Relaxed crystal structures

Sr2TmRuO6 (P21/c), relaxed in r2SCAN:
{"group": "P2_1/c", "cell": {"a": 5.737, "b": 5.753, "c": 9.914, "beta": 125.09}, "sites": [["Sr", "4e", 0.2568, 0.0288, 0.7507], ["Tm", "2a", 0, 0, 0], ["Ru", "2d", 0.5, 0, 0.5], ["O", "4e", 0.1979, 0.0134, 0.2642], ["O", "4e", 0.2676, 0.7055, 0.0346], ["O", "4e", 0.3323, 0.2311, 0.0355]]}

SrLaFeRuO6 (P21), relaxed in r2SCAN:
{"group": "P2_1", "cell": {"a": 5.517, "b": 5.541, "c": 7.939, "beta": 89.46}, "sites": [["Sr", "2a", 0.7724, 0.994, 0.2604], ["La", "2a", 0.7215, 0.0029, 0.7352], ["Ru", "2a", 0.2497, -0.0034, 0.0004], ["Fe", "2a", 0.2475, -0.003, 0.4998], ["O", "2a", 0.242, 0.0704, 0.2471], ["O", "2a", 0.261, 0.9424, 0.7532], ["O", "2a", 0.0421, 0.7049, 0.0377], ["O", "2a", 0.4661, 0.282, 0.9644], ["O", "2a", 0.027, 0.7199, 0.4674], ["O", "2a", 0.4819, 0.2639, 0.5266]]}

SrCaFeRuO6 (P21), relaxed in r2SCAN:
{"group": "P2_1", "cell": {"a": 5.447, "b": 5.421, "c": 7.828, "beta": 89.46}, "sites": [["Sr", "2a", 0.7672, 0.994, 0.2646], ["Ca", "2a", 0.7099, 0.0052, 0.7338], ["Ru", "2a", 0.2476, -0.0047, 0.0001], ["Fe", "2a", 0.2444, -0.0038, 0.4986], ["O", "2a", 0.2428, 0.0739, 0.2416], ["O", "2a", 0.2711, 0.945, 0.7578], ["O", "2a", 0.0574, 0.6853, 0.0379], ["O", "2a", 0.4624, 0.2838, 0.9622], ["O", "2a", 0.0272, 0.7177, 0.464], ["O", "2a", 0.4855, 0.2589, 0.5195]]}

NaSr4Ru3O12 (P21/c), relaxed in r2SCAN:
{"group": "P2_1/n", "cell": {"a": 7.965, "b": 7.95, "c": 7.952, "beta": 89.86}, "sites": [["Na", "2a", 0, 0, 0], ["Ru", "2b", 0.5, 0, 0], ["Ru", "2c", 0, 0.5, 0], ["Ru", "2d", 0, 0, 0.5], ["Sr", "4e", 0.2358, 0.2465, 0.2293], ["Sr", "4e", 0.7342, 0.2528, 0.2381], ["O", "4e", 0.2701, 0.0318, 0.9663], ["O", "4e", 0.9741, 0.2689, 0.0334], ["O", "4e", 0.0345, 0.9689, 0.2693], ["O", "4e", 0.4656, 0.0314, 0.25], ["O", "4e", 0.5359, 0.2502, 0.9738], ["O", "4e", 0.25, 0.9678, 0.5354]]}

Sr2AlRu2VO10 (C2), relaxed in r2SCAN:
{"group": "C2", "cell": {"a": 6.841, "b": 9.156, "c": 7.189, "beta": 113.73}, "sites": [["Sr", "2a", 0, 0.164, 0], ["Sr", "2b", 0, 0.8312, 0.5], ["Al", "2b", 0, 0.1843, 0.5], ["V", "2a", 0, 0.8065, 0], ["Ru", "4c", 0.5128, -0.008, 0.2554], ["O", "2b", 0, 0.5475, 0.5], ["O", "2a", 0, 0.4395, 0], ["O", "4c", 0.189, 0.0617, 0.6676], ["O", "4c", 0.8075, 0.9209, 0.8414], ["O", "4c", 0.4034, 0.2018, 0.144], ["O", "4c", 0.6065, 0.7894, 0.3567]]}

SrLaCrRuO6 (P21), relaxed in r2SCAN:
{"group": "P2_1", "cell": {"a": 5.536, "b": 5.559, "c": 7.731, "beta": 89.54}, "sites": [["Sr", "2a", 0.7546, 0.994, 0.2593], ["La", "2a", 0.7478, -0.0111, 0.7352], ["Ru", "2a", 0.2513, 0.9929, -0.0001], ["Cr", "2a", 0.25, 0.9915, 0.5001], ["O", "2a", 0.2489, 0.0216, 0.2495], ["O", "2a", 0.253, 0.9676, 0.7506], ["O", "2a", 0.0642, 0.6797, 0.0194], ["O", "2a", 0.4348, 0.3081, 0.9951], ["O", "2a", -0.0179, 0.7595, 0.4908], ["O", "2a", 0.5203, 0.2214, 0.5161]]}

SrLaCrRuO6 (P2), relaxed in r2SCAN:
{"group": "P2", "cell": {"a": 5.486, "b": 5.557, "c": 7.822, "beta": 90.4}, "sites": [["Sr", "1c", 0.5, 0, 0], ["Sr", "1b", 0, 0.4952, 0.5], ["La", "1a", 0, 0.5091, 0], ["La", "1d", 0.5, 0.0042, 0.5], ["Ru", "2e", -0.0011, -0.0012, 0.2516], ["Cr", "2e", 0.4989, 0.4995, 0.2487], ["O", "1a", 0, 0.0793, 0], ["O", "1b", 0, 0.9376, 0.5], ["O", "1c", 0.5, 0.4434, 0], ["O", "1d", 0.5, 0.576, 0.5], ["O", "2e", 0.2488, 0.25, 0.2832], ["O", "2e", 0.7565, 0.7433, 0.216], ["O", "2e", 0.7374, 0.2436, 0.2916], ["O", "2e", 0.2519, 0.7477, 0.2085]]}

SrLaCrRuO6 (P2/c), relaxed in r2SCAN:
{"group": "P2/c", "cell": {"a": 5.448, "b": 5.56, "c": 7.891, "beta": 90.97}, "sites": [["Sr", "2f", 0.5, -0.0033, 0.25], ["La", "2e", 0, 0.5027, 0.25], ["Ru", "2a", 0, 0, 0], ["Cr", "2b", 0.5, 0.5, 0], ["O", "2e", 0, 0.9419, 0.25], ["O", "2f", 0.5, 0.5385, 0.25], ["O", "4g", 0.2073, 0.2979, 0.0212], ["O", "4g", 0.7204, 0.2181, 0.0207]]}

SrSmCrRuO6 (P2/c), relaxed in r2SCAN:
{"group": "P2/c", "cell": {"a": 5.386, "b": 5.557, "c": 7.793, "beta": 91.79}, "sites": [["Sr", "2f", 0.5, -0.0062, 0.25], ["Sm", "2e", 0, 0.502, 0.25], ["Ru", "2a", 0, 0, 0], ["Cr", "2b", 0.5, 0.5, 0], ["O", "2e", 0, 0.9183, 0.25], ["O", "2f", 0.5, 0.547, 0.25], ["O", "4g", 0.1993, 0.306, 0.0258], ["O", "4g", 0.7196, 0.2165, 0.0295]]}

Sr2MnRuO6 (P2/c), relaxed in HSE06:
{"group": "P2/c", "cell": {"a": 5.4, "b": 5.439, "c": 7.894, "beta": 90.27}, "sites": [["Sr", "2f", 0.5, -0.0011, 0.25], ["Sr", "2e", 0, 0.5, 0.25], ["Ru", "2a", 0, 0, 0], ["Mn", "2b", 0.5, 0.5, 0], ["O", "2e", 0, 0.9772, 0.25], ["O", "2f", 0.5, 0.5183, 0.25], ["O", "4g", 0.2188, 0.2828, 0.0105], ["O", "4g", 0.7164, 0.2232, 0.0111]]}

SrSmCrRuO6 (P21), relaxed in r2SCAN:
{"group": "P2_1", "cell": {"a": 5.55, "b": 5.458, "c": 7.723, "beta": 89.71}, "sites": [["Sr", "2a", 0.784, 0.993, 0.2584], ["Sm", "2a", 0.6996, 0.0138, 0.7353], ["Ru", "2a", 0.2479, -0.0012, 0.0002], ["Cr", "2a", 0.2464, -0.0017, 0.5013], ["O", "2a", 0.2377, 0.0923, 0.2501], ["O", "2a", 0.2706, 0.9358, 0.7494], ["O", "2a", 0.051, 0.6957, 0.0463], ["O", "2a", 0.4685, 0.2831, 0.9584], ["O", "2a", 0.0401, 0.7089, 0.4587], ["O", "2a", 0.4759, 0.2743, 0.5324]]}
